Relaxed structures: Cmcm Gd3NbO7(100) on C2/m SrBi2O4(100)

1 cell of Gd3NbO7(100) on 3 of SrBi2O4(100), with [001] along [011]; the film is strained by +0.6% and −1.4% in the plane and +1.1% along its normal. The learned potential PET-MAD placed the film on the substrate, for up to three pairs of terminations. DFT then relaxed up to 6 Å on each side of the interface, with the rest of the substrate held and the rest of the film rigid, and the same atoms of each slab alone.

The interface (24 Bi, 30 Gd, 10 Nb, 118 O and 12 Sr atoms), relaxed in r2SCAN+rVV10:
194
Lattice="4.3374 6.0357 0 -8.6748 6.0357 0 0 0 50.4" pbc="T T F"
Bi -2.168 3.102 6.673
Bi 2.169 3.102 6.673
Bi -2.168 9.137 6.673
O -4.334 3.734 6.971
O 0.003 3.734 6.971
O -6.504 5.21 7.017
O -2.167 5.21 7.017
O 2.171 5.21 7.017
O -4.334 9.77 6.971
Bi -4.338 5.894 7.099
Bi -0.001 5.894 7.099
Bi -4.338 11.93 7.099
O -2.166 2.382 8.568
O -6.504 8.418 8.568
O -2.166 8.418 8.568
O -4.337 5.843 9.112
O 0.001 5.843 9.112
O -4.337 11.879 9.112
Sr -4.336 3.428 9.732
Sr 0.001 3.428 9.732
Sr -4.336 9.464 9.732
Sr -6.505 6.593 10.253
Sr -2.167 6.593 10.253
Sr 2.17 6.593 10.253
O -2.169 4.189 10.881
O 2.169 4.189 10.881
O -2.169 10.224 10.881
O 0 1.597 11.421
O -4.337 7.633 11.421
O 0 7.633 11.421
Bi -2.169 4.112 12.896
Bi 2.169 4.112 12.896
Bi -2.169 10.148 12.896
O -4.337 4.797 13.043
O 0 4.797 13.043
O -6.506 6.28 13.049
O -2.169 6.28 13.049
O 2.169 6.28 13.049
O -4.337 10.832 13.043
Bi 0 0.891 13.335
Bi -4.337 6.927 13.335
Bi 0 6.927 13.335
Bi -4.337 3.786 16.224
Bi 0 3.786 16.224
Bi -4.337 9.822 16.224
O -2.169 4.433 16.511
O 2.169 4.433 16.511
O -4.337 5.916 16.517
O 0 5.916 16.517
O -2.169 10.468 16.511
O -4.337 11.951 16.517
Bi -6.506 6.6 16.663
Bi -2.169 6.6 16.663
Bi 2.169 6.6 16.663
O -4.337 3.08 18.138
O 0 3.08 18.138
O -4.337 9.115 18.138
O -2.15 6.532 18.667
O 2.146 6.465 18.667
O -6.51 6.627 18.693
Sr -2.141 4.108 19.249
Sr 2.161 4.037 19.305
Sr -2.171 10.231 19.321
Sr -0.098 1.2 19.803
Sr 0.002 7.242 19.82
Sr -4.283 7.351 19.852
O -4.194 4.974 20.347
O -4.434 10.895 20.298
O 0.03 4.815 20.478
O -2.246 2.283 20.939
O -2.173 8.301 21.05
O -5.879 8.578 21.507
O -6.456 5.382 21.962
O -0.066 0.915 22.333
Bi -4.543 4.557 22.262
Bi -4.243 10.792 22.304
Bi -0.04 4.756 22.503
O 0.02 6.932 22.51
Bi -2.059 1.631 22.874
O -2.154 5.403 22.86
O 2.152 5.466 23.029
Bi -1.996 7.585 22.994
Bi -6.31 7.524 23.223
O -4.356 6.498 23.323
O -5.389 8.975 24.708
Gd -3.226 5.328 25.103
O -3.309 3.086 25.19
Gd 2.216 4.755 25.16
O -1.493 6.612 25.601
O 0.155 4.288 25.739
O -4.624 6.126 26.59
O 1.216 6.649 26.64
O -4.933 11.053 26.676
Nb -2.798 2.573 26.925
Nb -0.522 5.628 26.877
Gd -4.737 8.511 26.861
O -2.194 4.48 27.046
O -2.665 9.408 27.022
O -6.838 7.814 27.083
Gd -7.016 5.6 27.193
O -1.258 2.015 27.867
O -3.95 3.026 28.298
O 0.516 4.831 28.487
Gd 2.625 5.797 28.514
O -1.465 6.486 28.474
Gd -3.603 5.477 28.604
Gd 0.773 2.6 28.776
Gd -1.827 8.682 28.879
O -8.227 6.144 29.145
O -3.973 7.63 29.146
O -5.684 9.663 29.138
O -5.795 5.1 29.154
Gd -0.49 5.627 30.479
O -0.475 3.222 30.578
O -2.75 4.889 30.614
Nb -7.028 5.647 30.632
O 1.764 6.399 30.576
O -6.539 7.576 30.584
O -0.58 7.98 30.646
Nb -4.869 8.668 30.586
O -3.18 9.739 30.602
Gd -2.711 2.617 30.88
O -5.819 5.073 32.06
O -8.248 6.211 32.053
O -3.938 7.694 32.063
O -5.791 9.623 32.056
Gd 0.705 2.521 32.344
Gd -1.754 8.757 32.346
Gd -3.633 5.54 32.611
Gd 2.584 5.738 32.607
O -1.482 2.05 32.897
O -3.91 3.191 32.9
O 0.402 4.672 32.897
O -1.453 6.607 32.899
Nb -2.693 2.619 34.356
O -2.194 4.553 34.353
Gd -7.029 5.641 34.355
Nb -0.524 5.636 34.355
O -4.758 6.275 34.357
O 1.149 6.718 34.359
O -7.052 7.942 34.356
Gd -4.862 8.661 34.353
O -2.673 9.373 34.355
O -4.968 11.039 34.355
O -1.482 2.055 35.817
O -3.91 3.193 35.81
O 0.399 4.676 35.82
O -1.453 6.605 35.813
Gd -3.633 5.539 36.101
Gd 2.584 5.739 36.102
Gd 0.705 2.522 36.368
Gd -1.754 8.756 36.364
O -5.82 5.068 36.654
O -8.247 6.209 36.656
O -3.935 7.69 36.654
O -5.79 9.625 36.656
Gd -2.691 2.623 38.112
O -0.42 3.257 38.113
O -2.715 4.925 38.113
Nb -7.031 5.637 38.113
Gd -0.525 5.643 38.11
O 1.665 6.355 38.112
O -6.531 7.571 38.11
O -0.63 8.021 38.112
Nb -4.861 8.654 38.112
O -3.188 9.736 38.116
O -3.999 7.638 39.533
O -5.777 5.183 39.559
O -8.314 6.109 39.556
O -5.766 9.631 39.58
Gd 0.681 2.38 39.837
Gd -1.639 8.87 39.903
O -3.766 3.26 40.147
Gd -3.617 5.524 40.13
Gd 2.581 5.764 40.075
O -1.482 2.028 40.344
O 0.378 4.58 40.373
O -1.472 6.634 40.482
Gd -4.88 8.556 41.453
O -2.94 9.518 41.468
O 1.118 6.692 41.626
O -6.964 7.84 41.62
Nb -0.53 5.491 41.694
Nb -2.716 2.641 41.814
Gd -7.253 5.63 41.873
O -2.233 4.574 41.984
O -4.516 6.354 42.019
O 3.442 5.037 42.145
O 0.016 9.007 42.755
O -1.712 2.01 43.305
O 0.08 5.278 43.462
Gd 2.135 6.002 43.455
Gd -4.504 4.949 43.572
O -6.45 5.27 43.829

The strained slab of Cmcm Gd3NbO7(100) alone (30 Gd, 10 Nb and 70 O atoms), relaxed in r2SCAN+rVV10:
110
Lattice="4.3374 6.0357 0 -8.6748 6.0357 0 0 0 32" pbc="T T F"
O -5.435 9.046 6.39
O -3.131 3.065 6.739
Gd 2.279 4.762 6.69
Gd -3.166 5.27 6.772
O -1.34 6.371 7.024
O 0.401 4.167 7.62
O -4.559 6.09 8.137
O 1.202 6.661 8.291
O -4.993 11.079 8.278
Gd -4.771 8.516 8.405
Nb -2.781 2.54 8.512
Nb -0.48 5.574 8.514
O -2.194 4.492 8.633
O -2.691 9.375 8.635
Gd -7.055 5.561 8.831
O -6.79 7.715 8.801
O -1.282 2.032 9.535
O -3.992 3.055 9.807
O -1.452 6.491 10.037
O 0.507 4.857 10.199
Gd -3.602 5.47 10.225
Gd 2.607 5.791 10.158
Gd 0.777 2.619 10.383
Gd -1.831 8.672 10.489
O -5.795 5.091 10.759
O -8.242 6.109 10.782
O -3.961 7.603 10.795
O -5.674 9.665 10.763
Gd -0.483 5.631 12.134
O -0.467 3.212 12.21
O -2.741 4.885 12.22
O 1.772 6.404 12.218
O -6.542 7.575 12.199
O -0.561 7.985 12.249
Nb -4.855 8.662 12.198
O -3.164 9.729 12.224
Nb -7.018 5.647 12.252
Gd -2.683 2.611 12.515
O -5.805 5.065 13.681
O -8.234 6.204 13.674
O -3.924 7.686 13.683
O -5.777 9.615 13.677
Gd 0.719 2.514 13.964
Gd -1.74 8.749 13.966
Gd -3.619 5.533 14.232
Gd 2.598 5.731 14.227
O -1.468 2.042 14.517
O -3.896 3.184 14.52
O 0.416 4.665 14.518
O -1.439 6.6 14.52
Nb -2.679 2.612 15.976
O -2.18 4.546 15.973
Gd -7.015 5.634 15.976
Nb -0.51 5.629 15.976
O -4.744 6.268 15.977
O 1.163 6.711 15.98
O -7.038 7.935 15.977
Gd -4.848 8.654 15.973
O -2.659 9.366 15.975
O -4.954 11.032 15.975
O -1.468 2.047 17.438
O -3.897 3.186 17.43
O 0.413 4.668 17.44
O -1.439 6.598 17.434
Gd -3.619 5.532 17.721
Gd 2.598 5.732 17.723
Gd 0.719 2.515 17.988
Gd -1.74 8.748 17.984
O -5.806 5.06 18.274
O -8.233 6.202 18.277
O -3.921 7.683 18.274
O -5.776 9.618 18.277
Gd -2.677 2.616 19.733
O -0.406 3.25 19.734
O -2.701 4.917 19.734
Nb -7.016 5.629 19.733
Gd -0.511 5.636 19.73
O 1.679 6.348 19.732
O -6.517 7.564 19.73
O -0.616 8.014 19.732
Nb -4.847 8.647 19.732
O -3.174 9.729 19.737
O -5.763 5.176 21.18
O -8.3 6.101 21.176
O -3.986 7.63 21.154
O -5.752 9.624 21.2
Gd 0.695 2.373 21.457
Gd -1.625 8.863 21.524
Gd 2.595 5.756 21.696
O -3.752 3.252 21.768
Gd -3.603 5.517 21.75
O -1.468 2.021 21.965
O 0.392 4.573 21.993
O -1.458 6.627 22.102
Gd -4.866 8.549 23.074
O -2.926 9.51 23.088
O 1.132 6.685 23.246
O -6.95 7.832 23.24
Nb -0.516 5.484 23.314
Nb -2.702 2.634 23.434
Gd -7.239 5.622 23.493
O -2.22 4.567 23.605
O -4.502 6.347 23.64
O 3.456 5.03 23.765
O 0.03 9 24.376
O -1.698 2.003 24.925
O 0.094 5.271 25.082
Gd 2.149 5.995 25.075
Gd -4.49 4.942 25.192
O -6.436 5.263 25.45

The interface (24 Bi, 30 Gd, 10 Nb, 118 O and 12 Sr atoms), relaxed in r2SCAN+rVV10:
194
Lattice="4.3374 6.0357 0 -8.6748 6.0357 0 0 0 50.4" pbc="T T F"
Bi -2.168 3.102 6.97
Bi 2.169 3.102 6.97
Bi -2.168 9.137 6.97
O -4.334 3.734 7.268
O 0.003 3.734 7.268
O -6.504 5.21 7.314
O -2.167 5.21 7.314
O 2.171 5.21 7.314
O -4.334 9.77 7.268
Bi -4.338 5.894 7.396
Bi -0.001 5.894 7.396
Bi -4.338 11.93 7.396
O -2.166 2.382 8.865
O -6.504 8.418 8.865
O -2.166 8.418 8.865
O -4.337 5.843 9.409
O 0.001 5.843 9.409
O -4.337 11.879 9.409
Sr -4.336 3.428 10.029
Sr 0.001 3.428 10.029
Sr -4.336 9.464 10.029
Sr -6.505 6.593 10.55
Sr -2.167 6.593 10.55
Sr 2.17 6.593 10.55
O -2.169 4.189 11.179
O 2.169 4.189 11.179
O -2.169 10.224 11.179
O 0 1.597 11.718
O -4.337 7.633 11.718
O 0 7.633 11.718
Bi -2.169 4.112 13.193
Bi 2.169 4.112 13.193
Bi -2.169 10.148 13.193
O -4.337 4.797 13.34
O 0 4.797 13.34
O -6.506 6.28 13.346
O -2.169 6.28 13.346
O 2.169 6.28 13.346
O -4.337 10.832 13.34
Bi 0 0.891 13.633
Bi -4.337 6.927 13.633
Bi 0 6.927 13.633
Bi -4.337 3.786 16.521
Bi 0 3.786 16.521
Bi -4.337 9.822 16.521
O -2.169 4.433 16.808
O 2.169 4.433 16.808
O -4.337 5.916 16.814
O 0 5.916 16.814
O -2.169 10.468 16.808
O -4.337 11.951 16.814
Bi -6.506 6.6 16.96
Bi -2.169 6.6 16.96
Bi 2.169 6.6 16.96
O -4.337 3.08 18.435
O 0 3.08 18.435
O -4.337 9.115 18.435
O -6.531 6.49 18.964
O -2.183 6.624 18.982
O 2.21 6.568 18.987
Sr -2.194 4.175 19.465
Sr 2.236 4.129 19.599
Sr -2.208 10.108 19.574
Sr 0.019 7.252 20.106
Sr 0.078 1.226 20.157
Sr -4.413 7.261 20.199
O -4.425 4.911 20.545
O 0.042 4.867 20.586
O -4.285 10.905 20.913
O -6.567 8.32 21.204
O -2.618 2.671 21.47
O -1.489 8.669 21.645
Bi -4.183 3.968 22.29
O -2.26 5.581 22.304
Bi -0.413 4.615 22.524
O -4.231 7.842 22.67
O 0.062 1.05 22.794
Bi -4.075 10.978 22.962
O 0.184 6.569 23.222
Bi -6.331 7.893 23.184
O -6.184 5.755 23.335
Bi -2.254 7.482 23.445
Bi -2.049 1.52 23.579
O 2.507 5.393 23.748
Gd -5.071 5.064 25.231
Gd 0.813 5.363 25.339
O -1.034 8.886 25.405
O -3.137 6.155 25.49
O -1.129 4.221 25.561
O 1.422 7.491 25.729
O -6.314 5.847 26.746
Nb -2.131 5.177 26.842
O 2.023 4.513 26.86
Nb 0.007 8.248 26.899
O -3.758 4.092 26.989
O -0.55 6.359 26.956
O 0.104 1.382 27.146
O -4.391 9.002 27.109
Gd -6.497 8.227 27.346
Gd -4.347 11.229 27.32
O -1.22 8.8 28.331
O -1.201 4.322 28.456
O -3.096 6.096 28.474
O 1.144 7.689 28.523
Gd -5.198 5.066 28.672
Gd 0.89 5.372 28.714
Gd -1.004 2.123 28.898
Gd -3.341 8.274 28.897
O 3.112 5.693 29.247
O -5.624 7.232 29.241
O -3.091 10.771 29.226
O 1.305 3.187 29.27
Gd -2.158 5.224 30.592
O 0.508 1.111 30.685
O -2.055 2.891 30.732
O -4.384 4.491 30.682
O 0.066 5.91 30.715
O -2.208 7.569 30.713
Nb -6.474 8.248 30.733
O -4.799 9.312 30.68
Nb -4.3 11.264 30.731
Gd 0.049 8.222 30.755
O -3.095 10.674 32.15
O 1.27 3.155 32.159
O 3.151 5.776 32.157
O -5.552 7.262 32.153
Gd -0.914 2.092 32.442
Gd -3.373 8.328 32.441
Gd -5.251 5.111 32.703
Gd 0.965 5.309 32.708
O -1.215 4.242 32.996
O -3.07 6.176 32.994
O 1.242 7.657 32.996
O -1.185 8.799 32.994
O -0.474 6.296 34.449
Gd -6.48 8.223 34.45
O 0.005 1.476 34.451
O -3.817 4.13 34.456
O 2.09 4.574 34.453
Nb -2.144 5.213 34.452
O -6.375 5.845 34.452
Nb 0.025 8.23 34.452
O -4.29 8.942 34.453
Gd -4.314 11.243 34.452
O -1.215 4.244 35.91
O -3.067 6.173 35.916
O 1.243 7.656 35.907
O -1.186 8.794 35.914
Gd -5.251 5.11 36.199
Gd 0.965 5.31 36.198
Gd -0.914 2.093 36.46
Gd -3.372 8.326 36.465
O 1.267 3.159 36.751
O 3.152 5.781 36.75
O -5.553 7.259 36.753
O -3.095 10.675 36.753
O 0.521 1.112 38.213
O -2.038 2.828 38.209
O -4.333 4.493 38.208
Gd -2.143 5.206 38.206
O 0.047 5.924 38.21
O -2.248 7.592 38.21
Nb -6.481 8.23 38.209
Gd 0.023 8.226 38.209
O -4.812 9.313 38.206
Nb -4.312 11.248 38.209
O 1.346 3.207 39.673
O 3.116 5.665 39.682
O -5.633 7.214 39.672
O -3.064 10.788 39.68
Gd -1.006 2.146 40.012
Gd -3.275 8.272 40.016
Gd -5.175 5.054 40.168
Gd 0.889 5.366 40.17
O -1.184 4.315 40.385
O -3.098 6.1 40.38
O 1.21 7.649 40.42
O -1.155 8.808 40.425
Gd -6.48 8.228 41.535
Gd -4.312 11.245 41.542
O 0.166 1.352 41.681
O -4.448 9.065 41.683
O -3.772 4.092 41.857
O -0.516 6.336 41.858
Nb -2.14 5.213 41.995
Nb 0.035 8.231 42.028
O 1.971 4.576 42.191
O -6.258 5.835 42.191
O -1.111 4.285 43.283
O -3.176 6.133 43.285
O 1.225 7.519 43.317
O -1.151 8.927 43.334
Gd -4.955 4.955 43.516
Gd 0.669 5.463 43.514

The strained slab of Cmcm Gd3NbO7(100) alone (30 Gd, 10 Nb and 70 O atoms), relaxed in r2SCAN+rVV10:
110
Lattice="4.3374 6.0357 0 -8.6748 6.0357 0 0 0 32" pbc="T T F"
Gd -4.969 5 6.851
Gd 0.676 5.489 6.852
O -1.132 4.304 7.121
O -3.164 6.187 7.121
O 1.223 7.576 7.082
O -1.172 8.947 7.077
O 1.987 4.607 8.213
O -6.282 5.881 8.212
Nb -2.147 5.246 8.408
Nb 0.023 8.263 8.378
O -3.782 4.128 8.531
O -0.512 6.362 8.53
O 0.127 1.415 8.686
O -4.421 9.074 8.685
Gd -6.484 8.262 8.877
Gd -4.315 11.28 8.869
O -1.201 4.36 10.03
O -3.093 6.131 10.03
O 1.2 7.704 9.994
O -1.157 8.821 9.991
Gd -5.19 5.088 10.239
Gd 0.896 5.402 10.239
Gd -0.99 2.171 10.436
Gd -3.303 8.32 10.436
O 1.341 3.23 10.773
O 3.12 5.701 10.762
O -5.636 7.258 10.772
O -3.077 10.823 10.76
O 0.5 1.15 12.208
O -4.375 4.539 12.222
Gd -2.146 5.245 12.151
O 0.083 5.949 12.224
Gd 0.023 8.262 12.177
O -4.793 9.342 12.207
O -2.069 2.908 12.258
O -2.224 7.581 12.258
Nb -6.482 8.265 12.265
Nb -4.314 11.284 12.27
O 1.266 3.19 13.691
O 3.147 5.811 13.688
O -5.556 7.296 13.684
O -3.099 10.708 13.681
Gd -0.918 2.126 13.973
Gd -3.376 8.362 13.972
Gd -5.255 5.145 14.235
Gd 0.961 5.343 14.239
O -1.219 4.276 14.527
O -3.074 6.211 14.525
O 1.238 7.692 14.527
O -1.189 8.833 14.525
O 0.001 1.51 15.983
O -3.821 4.165 15.987
O 2.086 4.608 15.984
Nb -2.148 5.247 15.983
O -6.379 5.88 15.983
O -0.478 6.33 15.98
Gd -6.484 8.258 15.981
Nb 0.021 8.264 15.983
O -4.294 8.976 15.984
Gd -4.318 11.278 15.983
O -1.218 4.278 17.441
O -3.071 6.207 17.447
O 1.239 7.69 17.438
O -1.19 8.828 17.445
Gd -5.255 5.144 17.73
Gd 0.961 5.344 17.729
Gd -0.918 2.127 17.991
Gd -3.376 8.361 17.996
O 1.263 3.193 18.282
O 3.148 5.816 18.282
O -5.556 7.294 18.284
O -3.099 10.71 18.284
O 0.517 1.147 19.744
O -2.041 2.862 19.74
O -4.337 4.528 19.739
Gd -2.147 5.24 19.738
O 0.043 5.959 19.741
O -2.251 7.626 19.741
Nb -6.485 8.265 19.74
Gd 0.019 8.26 19.74
O -4.815 9.348 19.737
Nb -4.316 11.282 19.74
O 1.342 3.241 21.204
O 3.112 5.699 21.213
O -5.637 7.249 21.203
O -3.068 10.823 21.212
Gd -1.01 2.18 21.544
Gd -3.279 8.306 21.547
Gd -5.178 5.088 21.7
Gd 0.886 5.401 21.701
O -1.188 4.349 21.916
O -3.101 6.135 21.911
O 1.207 7.683 21.952
O -1.159 8.843 21.956
Gd -6.484 8.262 23.066
Gd -4.316 11.279 23.073
O 0.162 1.386 23.212
O -4.451 9.1 23.214
O -3.776 4.127 23.388
O -0.519 6.37 23.389
Nb -2.144 5.247 23.526
Nb 0.031 8.265 23.559
O 1.968 4.611 23.722
O -6.261 5.87 23.722
O -1.115 4.319 24.814
O -3.18 6.167 24.816
O 1.222 7.553 24.849
O -1.155 8.962 24.866
Gd -4.959 4.989 25.047
Gd 0.665 5.498 25.045

The interface (24 Bi, 30 Gd, 10 Nb, 118 O and 12 Sr atoms), relaxed in r2SCAN+rVV10:
194
Lattice="4.3374 6.0357 0 -8.6748 6.0357 0 0 0 50.4" pbc="T T F"
Bi -2.168 3.102 7.032
Bi 2.169 3.102 7.032
Bi -2.168 9.137 7.032
O -4.334 3.734 7.33
O 0.003 3.734 7.33
O -4.334 9.77 7.33
O -6.504 5.21 7.377
O -2.167 5.21 7.377
O 2.171 5.21 7.377
Bi -4.338 5.894 7.458
Bi -0.001 5.894 7.458
Bi -4.338 11.93 7.458
O -2.166 2.382 8.927
O -6.504 8.418 8.927
O -2.166 8.418 8.927
O -4.337 5.843 9.471
O 0.001 5.843 9.471
O -4.337 11.879 9.471
Sr -4.336 3.428 10.091
Sr 0.001 3.428 10.091
Sr -4.336 9.464 10.091
Sr -6.505 6.593 10.613
Sr -2.167 6.593 10.613
Sr 2.17 6.593 10.613
O -2.169 4.189 11.241
O 2.169 4.189 11.241
O -2.169 10.224 11.241
O 0 1.597 11.78
O -4.337 7.633 11.78
O 0 7.633 11.78
Bi -2.169 4.112 13.255
Bi 2.169 4.112 13.255
Bi -2.169 10.148 13.255
O -4.337 4.797 13.402
O 0 4.797 13.402
O -6.506 6.28 13.408
O -2.169 6.28 13.408
O 2.169 6.28 13.408
O -4.337 10.832 13.402
Bi 0 0.891 13.695
Bi -4.337 6.927 13.695
Bi 0 6.927 13.695
Bi -4.337 3.786 16.583
Bi 0 3.786 16.583
Bi -4.337 9.822 16.583
O -2.169 4.433 16.87
O 2.169 4.433 16.87
O -4.337 5.916 16.876
O 0 5.916 16.876
O -2.169 10.468 16.87
O -4.337 11.951 16.876
Bi -6.506 6.6 17.023
Bi -2.169 6.6 17.023
Bi 2.169 6.6 17.023
O -4.337 3.08 18.497
O 0 3.08 18.497
O -4.337 9.115 18.497
O -2.198 6.543 19.026
O 2.159 6.532 19.023
O -6.444 6.595 19.066
Sr 2.165 4.098 19.503
Sr -2.217 4.109 19.65
Sr -2.009 10.277 19.866
Sr -0.082 1.194 20.136
Sr 0.011 7.279 20.206
Sr -4.173 7.37 20.248
O -0.058 4.931 20.525
O -4.334 10.81 20.608
O -4.048 5.076 21.111
O -2.272 2.303 21.419
O -2.069 8.188 21.467
O 1.633 2.706 21.586
Bi 0.291 4.297 22.386
O 2.11 5.411 22.53
O -6.551 5.454 22.545
Bi -4.418 10.726 22.621
O -0.16 0.78 22.762
Bi -4.343 5.052 23.135
O -0.053 6.725 23.248
O -4.351 7.249 23.28
Bi 2.059 7.476 23.319
Bi -6.885 7.432 23.377
Bi -1.964 7.684 23.469
O -2.318 5.637 24.1
O 0.815 3.241 24.956
Gd -4.651 8.831 25.227
O -4.308 11.087 25.33
Gd -0.33 5.159 25.38
O 1.686 6.009 25.659
O -6.247 7.378 25.903
O -3.155 3.474 26.631
Nb 1.162 2.488 26.739
Nb 3.202 5.657 26.711
O -3.322 8.138 26.651
O -0.453 1.454 26.797
O -1.129 6.527 26.862
O -5.874 9.745 26.905
O -5.411 4.949 27.029
Gd -3.346 5.69 27.118
Gd -0.997 8.826 27.159
O -0.025 3.988 27.452
Gd -1.943 2.606 28.278
O 2.094 6.328 28.37
O -4.278 11.178 28.351
O -6.852 8.01 28.564
Gd -4.535 8.891 28.612
Gd -6.483 5.712 28.763
Gd -0.069 5.853 28.782
O -2.332 4.767 29.062
O -4.163 6.694 29.092
O 0.176 8.255 29.055
O -2.3 9.243 29.115
Gd 3.238 5.768 30.386
O -1.089 2.083 30.46
O -4.901 4.635 30.538
O 0.939 4.936 30.499
O -1.544 6.809 30.531
Nb -3.213 5.701 30.558
O -7.527 6.358 30.623
Nb -1.051 8.749 30.573
O -5.345 9.474 30.596
Gd 1.135 2.629 30.756
O -2.284 4.739 31.998
O -4.137 6.668 32.004
O 0.173 8.151 31.995
O -2.256 9.289 32.002
Gd -6.321 5.605 32.287
Gd -0.105 5.805 32.286
Gd -1.984 2.588 32.548
Gd -4.442 8.822 32.553
O 0.197 3.654 32.839
O 2.082 6.276 32.839
O -6.622 7.755 32.841
O -4.165 11.171 32.841
O -0.549 1.608 34.301
Nb 1.124 2.69 34.297
O -3.107 3.323 34.297
O -5.402 4.989 34.297
Gd -3.213 5.701 34.294
Nb 3.293 5.707 34.297
O -1.023 6.419 34.298
O -3.317 8.087 34.298
Gd -1.046 8.721 34.297
O -5.881 9.809 34.294
O 0.201 3.65 35.761
O 2.081 6.271 35.759
O -6.622 7.757 35.755
O -4.164 11.169 35.752
Gd -1.984 2.587 36.044
Gd -4.442 8.823 36.043
Gd -6.321 5.606 36.305
Gd -0.105 5.804 36.31
O -2.285 4.737 36.598
O -4.14 6.672 36.596
O 0.173 8.153 36.598
O -2.255 9.294 36.596
O -1.065 1.971 38.053
Gd 1.125 2.683 38.051
O -4.887 4.625 38.058
O 1.02 5.069 38.055
Nb -3.214 5.708 38.054
Gd 3.291 5.703 38.054
O -7.445 6.341 38.054
O -1.544 6.791 38.051
Nb -1.044 8.725 38.054
O -5.36 9.437 38.055
O -2.349 4.72 39.522
O -4.12 6.681 39.518
O 0.181 8.246 39.53
O -2.281 9.239 39.514
Gd -6.432 5.67 39.788
Gd -0.014 5.757 39.814
Gd -1.934 2.549 40.003
O 0.152 3.578 40.191
O 2.106 6.31 40.23
Gd -4.529 8.882 40.211
O -6.611 7.812 40.27
O -4.195 11.181 40.296
Gd -3.156 5.818 41.39
Gd -1.159 8.624 41.393
O -1.103 6.479 41.539
O -0.599 1.634 41.684
O 2.63 3.9 41.691
Nb 1.067 2.807 41.819
O -5.42 4.968 41.812
O -3.263 8.012 41.834
Nb 3.176 5.724 41.852
O -3.09 3.392 42.046
O 0.021 3.677 43.113
O -6.766 7.666 43.099
O -4.111 11.304 43.115
O 2.039 6.439 43.168
Gd -1.756 2.477 43.328
Gd -6.523 5.711 43.435

The strained slab of Cmcm Gd3NbO7(100) alone (30 Gd, 10 Nb and 70 O atoms), relaxed in r2SCAN+rVV10:
110
Lattice="4.3374 6.0357 0 -8.6748 6.0357 0 0 0 32" pbc="T T F"
O 1.169 3.14 6.788
Gd -5.075 8.947 6.868
O -4.639 11.057 6.914
Gd -0.489 4.643 7.346
O 1.394 5.896 7.74
O -2.463 3.891 8.007
O -6.129 7.159 7.954
O -3.479 8.177 8.181
O -0.551 1.464 8.398
Nb 3.081 5.652 8.422
Nb 1.188 2.259 8.522
O -1.207 6.43 8.491
O -5.936 9.713 8.716
O -5.293 4.697 8.778
Gd -3.403 5.766 8.806
Gd -1.365 8.669 8.844
O 0.036 3.84 9.325
Gd -1.948 2.652 9.964
O -4.257 11.185 9.976
O 2.166 6.404 10.201
Gd -4.599 8.895 10.311
Gd -6.464 5.675 10.408
Gd 0.028 5.873 10.4
O -6.868 7.974 10.359
O 0.116 8.286 10.617
O -2.393 4.76 10.735
O -4.184 6.713 10.785
O -2.377 9.182 10.811
O -1.088 2.129 12.137
Gd 3.268 5.785 12.106
O -4.899 4.623 12.189
O 0.918 4.942 12.17
Nb -3.187 5.716 12.223
O -1.514 6.801 12.173
Nb -1.03 8.758 12.237
O -7.511 6.325 12.28
O -5.359 9.506 12.29
Gd 1.123 2.649 12.444
O -2.281 4.739 13.664
O -4.134 6.668 13.67
O 0.176 8.151 13.66
O -2.253 9.289 13.667
Gd -6.318 5.605 13.953
Gd -0.102 5.805 13.951
Gd -1.98 2.588 14.214
Gd -4.439 8.822 14.218
O 0.201 3.654 14.504
O 2.086 6.276 14.504
O -6.619 7.755 14.507
O -4.162 11.171 14.507
O -0.546 1.608 15.966
Nb 1.127 2.69 15.962
O -3.104 3.323 15.962
O -5.399 4.989 15.962
Gd -3.21 5.701 15.96
Nb 3.296 5.707 15.963
O -1.019 6.419 15.964
O -3.314 8.087 15.964
Gd -1.043 8.721 15.962
O -5.878 9.809 15.96
O 0.204 3.65 17.427
O 2.085 6.271 17.424
O -6.618 7.757 17.421
O -4.161 11.169 17.417
Gd -1.98 2.587 17.709
Gd -4.439 8.823 17.708
Gd -6.318 5.606 17.971
Gd -0.101 5.804 17.975
O -2.282 4.737 18.263
O -4.137 6.672 18.261
O 0.176 8.153 18.264
O -2.252 9.294 18.261
O -1.062 1.971 19.719
Gd 1.128 2.683 19.717
O -4.883 4.625 19.723
O 1.023 5.069 19.721
Nb -3.21 5.708 19.719
Gd 3.294 5.703 19.719
O -7.441 6.341 19.719
O -1.541 6.791 19.717
Nb -1.041 8.725 19.72
O -5.357 9.437 19.721
O -2.346 4.72 21.187
O -4.117 6.681 21.184
O 0.184 8.246 21.196
O -2.278 9.239 21.18
Gd -6.429 5.67 21.453
Gd -0.011 5.757 21.479
Gd -1.931 2.549 21.669
O 0.155 3.578 21.856
O 2.109 6.31 21.895
O -6.608 7.812 21.936
Gd -4.526 8.882 21.876
O -4.192 11.181 21.961
Gd -3.153 5.818 23.056
Gd -1.156 8.624 23.059
O -1.1 6.479 23.204
O -0.596 1.634 23.35
O 2.633 3.9 23.356
Nb 1.07 2.807 23.484
O -5.417 4.968 23.477
Nb 3.179 5.724 23.517
O -3.26 8.012 23.5
O -3.086 3.392 23.711
O 0.024 3.677 24.779
O 2.042 6.439 24.834
O -6.762 7.666 24.764
O -4.108 11.304 24.78
Gd -1.753 2.477 24.994
Gd -6.52 5.711 25.1
